Relaxed structures: amorphous As17Te62Se21

A learned potential made each cell by melting and quenching, and DFT then relaxed it at 0 K.

A cell of the glass, with its volume free (As18Se22Te65), relaxed in r2SCAN+rVV10:
105
Lattice="15.292 0 0 0 15.292 0 0 0 15.292" pbc="T T T"
Te 11.028 9.586 0.015
Te 9.172 7.128 0.114
Se 1.393 2.241 0.211
As 2.112 9.517 0.167
Te 7.898 2.012 0.496
Se 13.329 3.708 0.505
Te 13.56 11.129 0.564
Te 4.567 13.739 0.592
As 2.137 6.986 0.812
As 0.386 4.328 0.856
Se 14.143 14.851 0.862
Te 12.318 7.138 1.346
Te 10.462 2.12 1.462
Te 5.73 8.035 1.647
Te 7.83 13.982 1.633
Te 7.749 11.244 1.939
As 0.515 13.224 1.891
As 0.026 1.267 2.046
Te 14.899 7.659 2.31
Te 6.757 4.038 2.37
Te 4.975 11.209 2.531
Te 8.554 6.953 2.824
Se 1.707 15.052 2.926
Te 5 1.969 3.176
Te 11.033 14.036 3.241
Te 2.766 3.713 3.517
Te 11.109 5.668 3.456
Se 2.101 11.529 3.623
Te 3.838 7.942 3.761
Se 9.549 1.828 4.056
Te 15.234 5.166 4.415
Se 13.672 9.99 4.46
As 8.234 3.743 4.614
Te 5.451 13.075 4.562
Te 12.813 0.306 4.663
As 14.412 13.545 4.786
Te 4.368 5.589 5.024
As 0.587 9.038 4.972
As 3.027 12.573 5.547
Te 9.78 12.985 5.467
Te 9.64 9.256 5.778
Te 0.328 2.751 5.89
Te 8.002 15.201 5.851
Te 6.218 2.675 6.035
Te 12.123 7.02 5.988
Te 6.86 9.813 5.999
Se 0.364 6.955 6.249
Te 13.101 11.744 6.242
Se 0.58 14.622 6.321
Te 9.151 6.738 6.853
Te 3.6 10.44 7.042
Te 11.555 4.101 7.064
Te 6.323 7.388 7.168
Te 0.912 10.137 7.415
Te 6.539 13.894 7.924
Te 13.927 3.133 8.044
Te 9.883 1.879 8.197
Te 7.825 3.756 8.206
Se 12.055 14.279 8.284
Se 3.49 1.402 8.37
Se 2.407 4.909 8.412
Te 9.532 11.057 8.353
Te 13.091 8.443 8.458
Te 14.681 14.348 8.755
Te 2.539 14.378 9.022
As 1.884 2.819 9.542
As 13.913 6.262 9.776
Te 11.566 12.206 9.79
Te 10.565 8.395 9.931
Te 6.43 0.404 10.013
Te 1.243 6.417 10.136
Te 10.456 5.643 10.539
Se 4.859 10.966 10.621
As 5.032 4.135 10.68
Se 7.711 8.687 10.652
Te 1.358 11.68 10.856
Te 10.456 2.071 11.021
Se 4.584 6.541 11.081
Te 8.904 15.022 11.088
As 7.222 11.048 11.273
Te 13.828 14.992 11.549
Se 3.045 3.141 11.626
As 2.729 13.782 11.632
Se 13.907 7.557 11.819
Te 13.965 3.76 11.988
Te 6.485 7.393 12.5
Te 0.965 0.214 12.643
Te 6.64 3.532 12.676
As 4.295 11.258 12.943
Te 10.361 11.153 12.992
Se 10.772 5.721 13.05
Te 14.746 11.641 13.117
As 13.221 5.837 13.405
Se 3.234 9.104 13.383
Se 6.659 10.984 13.589
Te 4.779 0.257 13.767
Te 10.925 13.735 13.886
Se 11.138 1.683 13.999
As 13.512 2.063 14.013
Te 8.215 14.551 14.162
Se 1.092 5.713 14.304
As 15.037 9.401 14.544
Te 4.731 2.987 14.614
Te 2.09 12.792 14.995
Te 4.591 6.221 15.163

A cell of the glass, with its volume free (As16Se21Te61), relaxed in r2SCAN+rVV10:
98
Lattice="14.9278 0 0 0 14.9278 0 0 0 14.9278" pbc="T T T"
Se 2.129 14.308 -0.001
Te 9.361 5.302 0.142
As 2.013 1.797 0.301
Te 2.024 9.861 0.269
Se 11.567 4.167 1.313
Te 11.533 12.478 1.463
Te 14.565 1.854 1.584
Te 5.579 4.89 1.605
Te 1.613 5.563 1.637
Se 5.116 8.717 1.574
Se 12.865 8.799 1.957
As 11.378 0.139 2.101
Te 0.304 11.426 2.083
As 2.138 14.077 2.437
Te 6.271 0.439 2.493
Te 7.333 11.64 2.617
As 11.327 7.102 2.895
Se 3.877 12.458 2.869
Te 3.69 1.313 3.052
As 6.904 9.066 3.124
Te 8.779 2.473 3.403
Te 7.815 5.645 3.388
Te 3.778 5.313 3.633
Se 9.572 -0.001 3.693
Se 13.106 5.673 3.746
As 2.289 10.802 3.651
Te 0.63 2.91 3.954
As 3.42 8.084 3.961
Te 9.69 11.525 4.064
Te 13.958 14.151 4.239
Se 10.814 3.435 4.758
Se 10.727 8.066 4.99
Se 5.358 9.049 5.022
As 13.851 1.561 5.519
Te 5.64 13.64 5.779
Te 0.086 9.013 5.999
Te 12.36 10.622 6.021
Se 2.438 7.581 6.108
Te 1.631 11.399 6.128
Te 7.83 5.174 6.165
Te 12.73 6.525 6.178
Te 8.648 10.302 6.429
Te 2.932 14.922 6.366
Te 4.119 3.293 6.67
As 9.899 2.628 6.798
Te 13.696 12.967 6.755
Te 11.096 0.103 6.897
Te 7.213 0.644 6.991
Se 14.591 4.72 6.988
Te 5.29 5.798 6.979
Te 0.473 1.039 7.58
As 5.786 11.844 7.816
Se 8.135 12.105 8.17
As 9.251 7.334 8.399
Se 7.033 8.363 8.392
Se 11.033 3.919 8.488
As 13.43 3.416 8.606
Te 5.612 2.125 8.678
Te 12.635 8.692 8.824
Te 2.648 13.532 8.858
Te 2.262 5.513 9.122
Te 4.007 9.264 9.292
Te 11.288 0.3 9.641
Se 5.098 13.32 9.614
Te 8.36 5.413 9.941
Se 10.352 8.893 9.959
Te 11.173 12.545 10.168
Te 1.598 7.904 10.309
Te 13.955 12.081 10.283
Te 6.122 7.117 10.515
Se 13.64 4.484 10.777
Te 4.133 4.493 10.934
Te 13.6 7.1 10.995
Te 8.28 1.434 11.228
Se 2.656 2.261 11.253
As 4.524 10.542 11.516
Te 14.562 14.486 11.632
Te 7.76 13.65 11.827
Te 2.392 12.105 11.898
Te 7.813 10.439 12.002
Te 10.738 4.805 12.677
Te 0.757 2.542 12.934
Te 6.579 2.84 12.92
Te 0.444 10.404 13.017
Te 3.993 8.453 13.087
As 11.136 14.389 13.074
Te 4.647 0.926 13.408
Se 7.034 6.21 13.627
Te 10.103 10.348 13.558
Se 13.398 13.899 13.842
As 12.66 3.816 14.186
Te 14.499 5.875 14.18
Te 6.72 8.664 14.283
As 9.735 12.832 14.439
Te 3.392 5.277 14.475
Te 12.801 8.081 14.468
Te 6.439 14.255 14.815
Te 10.117 1.104 14.901

A cell of the glass, with its volume free (As18Se21Te63), relaxed in r2SCAN+rVV10:
102
Lattice="15.1313 0 0 0 15.1313 0 0 0 15.1313" pbc="T T T"
Te 7.98 6.341 0.048
Se 0.847 4.981 0.213
Te 10.631 6.823 0.604
Te 10.455 9.673 0.552
As 5.462 2.604 0.659
Te 4.903 8.684 0.878
Te 6.479 10.988 0.897
Se 4.88 4.815 1.477
Te 9.026 1.077 1.647
Te 0.44 1.408 1.693
Te 2.075 13.447 1.782
As 11.549 1.763 1.925
Te 14.496 10.543 1.911
Te 9.129 13.478 1.935
Te 14.17 6.186 1.973
As 1.681 9.406 1.972
As 7.212 4.854 2.213
Te 4.714 13.974 2.411
Te 8.452 9.918 2.533
Se 10.94 3.986 2.558
Te 4.786 1.504 2.997
As 1.31 6.872 2.996
Te 4.875 8.281 3.608
Se 12.748 7.769 3.794
Te 14.634 2.748 3.917
Se 7.116 6.423 3.912
Te 10.339 6.924 3.894
As 13.376 13.578 3.85
Te 2.838 10.43 4.004
Te 1.983 4.035 4.128
Te 12.04 0.707 4.368
Se 10.747 11.14 4.741
Te 0.704 13.988 4.753
Se 8.159 2.849 4.927
Se 0.847 7.858 5.142
As 8.901 12.674 5.091
As 10.48 3.305 5.334
As 14.058 10.263 5.589
Se 10.583 5.618 6.128
As 14.623 6.082 6.076
Te 6.992 11.001 6.115
Te 12.517 12.447 6.196
Te 4.827 4.271 6.379
Se 1.445 4.672 6.538
Te 6.449 14.905 6.617
Se 9.661 14.062 6.793
As 7.316 3.714 7.018
Te 4.45 7.076 6.964
Te 12.253 8.785 6.99
Te 3.716 14.669 6.959
Te 8.728 9.24 7.442
As 7.851 6.779 7.534
Te 0.106 13.438 7.477
Te 0.532 10.653 7.641
Te 14.447 1.505 7.868
Te 10.603 2.39 7.946
As 12.843 3.691 8.037
Te 3.751 10.231 8.224
Se 6.977 1.619 8.259
Te 14.596 7.352 8.411
Se 11.999 10.49 8.813
Te 1.803 2.372 8.86
As 5.95 7.212 9.133
Te 9.785 6.631 9.323
Te 6.252 10.67 9.316
Te 9.55 12.316 9.274
Te 1.944 6.159 9.544
Te 3.598 13.606 9.468
Te 5.658 4.699 9.856
Te 13.307 13.282 10.449
Te 7.442 13.902 10.45
Te 12.983 4.213 10.591
Te 13.435 0.904 10.849
Te 3.404 8.394 10.834
Te 2.372 0.682 10.887
Te 0.526 12.138 11.278
Te 8.361 7.58 11.543
Te 10.306 4.083 11.636
Se 6.281 1.785 11.744
Se 14.753 7.974 11.723
Te 9.466 10.652 11.651
Te 9.566 15.006 11.883
As 0.847 5.847 11.988
Te 12.256 7.363 12.019
Te 5.617 9.98 12.16
Te 7.1 5.079 12.296
Te 12.109 10.108 12.882
As 4.727 0.484 13.065
Te 2.976 6.735 13.183
Te 4.146 12.035 13.296
As 8.025 1.446 13.431
Te 12.324 0.669 13.538
Se 1.963 10.451 13.933
As 0.359 12.241 13.901
Te 11.595 3.365 13.961
Se 3.579 2.187 14.395
Te 9.574 12.576 14.392
Se 12.067 12.678 14.35
Se 1.817 14.165 14.39
Te 14.542 9.118 14.598
Se 6.601 14.956 14.55
Se 14.759 3.011 14.978

A cell of the glass, with its volume free (As16Se21Te61), relaxed in r2SCAN+rVV10:
98
Lattice="14.9146 0 0 0 14.9146 0 0 0 14.9146" pbc="T T T"
Se 4.959 13.819 0.089
Te 0.049 13.573 0.431
Te 2.842 1.049 0.5
Se 11.68 14.134 0.522
Te 2.082 11.77 0.572
Te 4.74 3.04 0.706
Te 11.65 6.473 0.69
Te 7.347 14.745 0.765
Te 10.303 1.331 0.892
Te 6.805 6.139 1.019
Te 0.619 2.873 1.112
Te 12.022 10.571 1.319
Se 3.687 8.968 1.424
As 6.007 9.566 1.41
Te 8.986 4.582 2.046
As 10.464 12.59 2.108
Se 12.945 4.828 2.161
Te 2.762 5.057 2.394
Te 10.641 8.44 2.5
Te 6.022 11.753 2.884
Te 14.86 0.844 3.112
Te 11.356 2.901 3.061
Te 2.553 11.985 3.317
Te 6.718 7.442 3.459
Te 7.217 3.085 3.636
Te 14.667 12.436 3.795
Te 0.669 6.021 3.986
Te 8.458 10.814 4.087
Te 11.747 13.541 4.205
Se 5.059 0.492 4.294
Se 8.359 14.714 4.501
Te 4.668 6.16 4.874
As 2.791 14.898 5.006
Te 13.764 2.267 5.228
As 9.85 1.451 5.469
Te 1.862 8.007 5.508
Se 12.014 5.848 5.703
Te 10.952 9.624 5.699
As 9.94 7.068 5.871
Te 14.044 8.818 5.884
As 9.719 13.129 5.906
As 5.925 13.823 5.943
Se 2.629 2.269 6.03
Te 8.243 3.46 6.132
Te 14.632 11.47 6.405
Te 4.872 10.036 6.614
Se 3.6 13.363 6.678
Te 5.829 7.443 7.084
Se 10.492 0.082 7.35
As 0.566 2.092 7.258
Se 0.103 14.549 7.345
As 2.303 6.071 7.514
Te 7.66 10.752 7.502
Se 6.845 0.161 7.823
Se 11.533 3.189 7.946
Se 0.282 5.048 7.912
As 11.954 5.571 8.133
Te 10.622 11.014 8.121
Te 4.501 3.499 8.156
Se 9.727 6.658 8.212
Te 4.928 1.013 9.252
Te 4.216 11.096 9.344
Te 1.477 13.732 9.387
Se 2.648 7.483 9.458
Te 13.686 8.243 9.712
Te 12.964 1.963 9.786
Te 0.077 10.953 9.826
Te 5.914 5.204 10.013
As 6.764 11.011 9.998
Te 1.942 2.219 10.428
Te 10.638 13.401 10.383
Te 8.218 3.724 10.501
Se 6.974 8.656 10.469
As 0.741 6.582 10.665
Se 10.216 8.231 11.286
Te 12.718 5.209 11.377
Te 10.938 1.109 11.471
Te 0.274 0.217 11.595
Te 7.131 13.79 11.751
Te 3.366 12.315 11.967
As 12.499 7.809 12.066
Se 11.526 11.86 12.235
Te 14.074 11.875 12.294
Te 2.149 4.157 12.424
Se 0.682 8.08 12.638
Se 3.76 8.489 12.566
As 4.731 14.451 12.595
As 6.208 8.327 12.727
Te 4.888 3.953 12.907
Te 8.569 4.596 13.122
Te 7.774 1.132 13.251
Te 11.552 3.714 13.434
Te 9.328 8.139 13.646
Te 6.251 10.784 13.717
Te 13.856 1.84 13.981
Te 9.018 10.824 14.36
As 3.855 7.223 14.619
Te 1.312 6.627 14.726

A cell of the glass, with its volume free (As18Se21Te63), relaxed in r2SCAN+rVV10:
102
Lattice="15.1602 0 0 0 15.1602 0 0 0 15.1602" pbc="T T T"
Te 12.397 7.607 0.051
Te 6.451 5.513 0.219
Se 14.024 13.288 0.333
Te 10.079 13.899 0.312
As 4.84 14.885 0.501
Te 3.493 12.603 0.619
As 13.93 10.869 0.727
Se 10.539 4.641 0.918
As 3.209 7.368 0.913
Se 13.248 2.419 1.02
Te 6.463 2.918 1.116
Te 1.739 3.583 1.186
As 0.891 8.289 1.177
Te 9.321 8.598 1.632
Te 10.729 11.525 1.684
Se 4.249 9.367 1.771
Se 6.909 14.441 1.812
Te 8.679 5.765 2.178
As 1.518 13.392 2.211
As 14.579 4.017 2.308
Te 11.303 2.617 2.687
Se 2.618 0.225 3.068
As 6.052 8.469 3.128
Se 7.261 10.541 3.3
Te 4.811 2.711 3.513
As 10.079 14.779 3.648
Te 11.011 8.792 3.809
Se 12.352 0.352 3.918
Te 1.737 11.462 3.988
Se 10.125 12.396 4.057
Te 4.864 5.341 4.244
Se 0.083 2.772 4.303
Te 1.777 7.382 4.251
Te 6.433 14.363 4.313
Te 14.216 11.498 4.492
Te 10.409 5.905 4.764
Te 5.65 11.635 5.037
As 3.65 14.489 5.055
Te 8.608 3.65 5.284
As 2.329 5.281 5.682
Te 8.108 7.499 5.653
Te 5.238 8.586 5.708
As 13.664 3.765 5.825
Te 14.44 7.869 5.759
Se 9.425 15.146 6.006
As 6.812 5.251 6.217
Te 3.568 1.525 6.376
As 11.596 0.746 6.622
Se 14.087 13.004 6.614
Te 1.049 14.645 6.568
Se 14.936 5.61 6.918
Te 8.638 11.043 7.11
Te 11.341 11.39 7.426
Te 11.769 7.67 7.478
Te 2.575 10.584 7.537
Se 10.881 2.879 7.634
Se 14.544 2.459 7.672
Te 3.678 6.252 7.775
Se 6.237 14.031 7.759
Se 6.47 2.726 8.427
Te 2.496 13.245 8.529
As 8.362 13.197 8.566
Te 0.072 9.991 8.713
As 12.662 2.403 9.223
Te 3.332 3.925 9.203
Se 11.969 9.603 9.203
Te 12.033 14.898 9.214
Se 6.077 10.37 9.325
Te 8.576 7.354 9.434
Te 12.096 5.692 9.672
Te 6.047 0.539 9.757
Te 0.998 7.271 9.894
As 7.575 3.882 10.329
Te 3.743 10.646 10.444
As 7.016 12.26 10.44
Te 6.339 6.211 10.483
Te 2.449 0.769 10.557
Te 14.947 1.393 11.141
Te 10.017 0.544 11.165
Te 1.498 4.703 11.231
Te 13.72 7.323 11.208
Te 0.441 10.625 11.439
Te 14.875 13.413 11.417
Se 9.645 7.655 11.834
Te 8.885 11.183 11.97
Te 6.08 2.71 12.189
As 2.169 13.901 12.29
Te 12.001 4.423 12.529
Te 3.761 5.171 12.935
Te 11.828 1.634 13
Te 7.063 9.354 12.991
Te 9.405 5.467 13.072
Te 4.837 11.054 13.169
Te 7.93 1.134 13.544
Te 3.668 7.866 13.494
Te 6.122 14.026 13.452
Te 12.252 13.545 13.7
Te 0.599 2.601 13.914
Te 12.289 10.132 13.964
Te 1.862 0.137 14.492
Te 14.906 6.625 14.648
Se 0.962 10.283 14.936

A cell of the glass, with its volume free (As16Se21Te61), relaxed in r2SCAN+rVV10:
98
Lattice="14.8703 0 0 0 14.8703 0 0 0 14.8703" pbc="T T T"
As 6.283 3.129 0.066
Se 8.794 7.856 0.12
Te 0.886 12.453 0.305
Te 9.103 11.751 0.496
Te 13.994 0.972 0.619
Se 2.136 9.426 1.296
Te 2.235 6.641 1.395
Te 13.647 9.614 1.356
Te 12.405 7.074 1.516
Se 2.567 3.799 1.612
As 11.725 3.099 1.655
Te 6.052 11.657 1.815
Te 11.004 0.466 2.007
Te 6.34 14.409 2.143
Te 3.152 0.168 2.53
Se 6.414 2.651 2.472
Te 7.81 8.674 2.673
Se 10.23 4.731 2.854
Se 5.561 5.89 2.861
As 4.423 3.794 3.242
Se 13.375 3.465 3.332
Te 0.513 0.722 3.377
Te 11.807 10.508 3.463
Te 10.318 8.102 3.706
Te 3.997 11.395 3.727
Se 2.022 6.646 3.937
Te 14.165 13.134 3.994
As 4.327 7.27 4.455
Te 11.92 14.702 4.585
Te 8.773 12.335 4.742
As 11.732 4.519 4.792
As 6.976 14.235 4.76
Se 13.011 6.697 4.935
Se 3.887 0.306 5.026
Te 0.36 9.449 5.292
Te 7.222 10.058 5.312
Te 8.452 5.593 5.524
Se 9.863 2.14 5.587
As 4.989 13.075 5.575
As 7.681 3.026 5.723
Te 1.927 11.555 6.246
Te 12.935 10.626 6.297
Se 4.417 5.833 6.379
Te 6.628 6.971 7.117
Te 9.303 9.111 7.067
Te 0.783 4.076 7.201
Te 13.31 6.454 7.472
Te 13.823 0.046 7.658
Te 13.266 2.784 7.768
Te 1.79 0.138 7.896
Te 3.834 10.23 7.933
Se 10.614 13.387 8.056
As 9.029 0.397 8.155
Te 4.912 0.678 8.226
Se 7.493 3.111 8.156
As 9.792 3.889 8.332
Se 11.734 8.286 8.599
Te 2.397 7.939 8.72
Te 8.486 11.281 8.76
Te 14.536 11.264 8.819
Se 10.495 1.811 9.467
Te 0.935 5.282 9.805
Te 4.95 4.789 10.033
Te 6.589 9.549 10.005
As 11.62 13.745 10.253
Te 7.773 14.108 10.254
Te 9.143 5.488 10.368
Te 12.286 11.202 10.429
Te 1.397 14.815 10.617
Te 2.378 2.856 10.694
Te 11.532 6.8 10.763
Te 0.779 9.046 10.824
Te 4.555 0.806 10.934
Te 4.81 11.407 10.961
Te 13.038 3.352 11.489
Te 4.38 7.028 11.597
Te 6.434 2.882 11.752
As 9.7 13.484 11.939
Se 9.572 10.231 12.135
Te 1.594 6.759 12.571
Te 12.874 0.855 12.731
Se 6.399 12.369 12.849
As 14.309 11.758 12.998
Te 10.026 0.963 13.343
Te 11.838 4.902 13.415
Se 14.054 9.427 13.378
As 7.755 6.289 13.596
As 7.645 10.35 13.649
Te 2.605 3.327 13.722
Te 6.938 0.789 13.875
Te 3.364 12.43 14.036
Se 12.224 12.538 14.012
As 11.04 10.426 14.113
Te 1.704 0.684 14.234
Te 5.159 6.363 14.241
Te 3.979 9.682 14.423
Te 14.245 5.7 14.704
Se 8.413 4.241 14.752
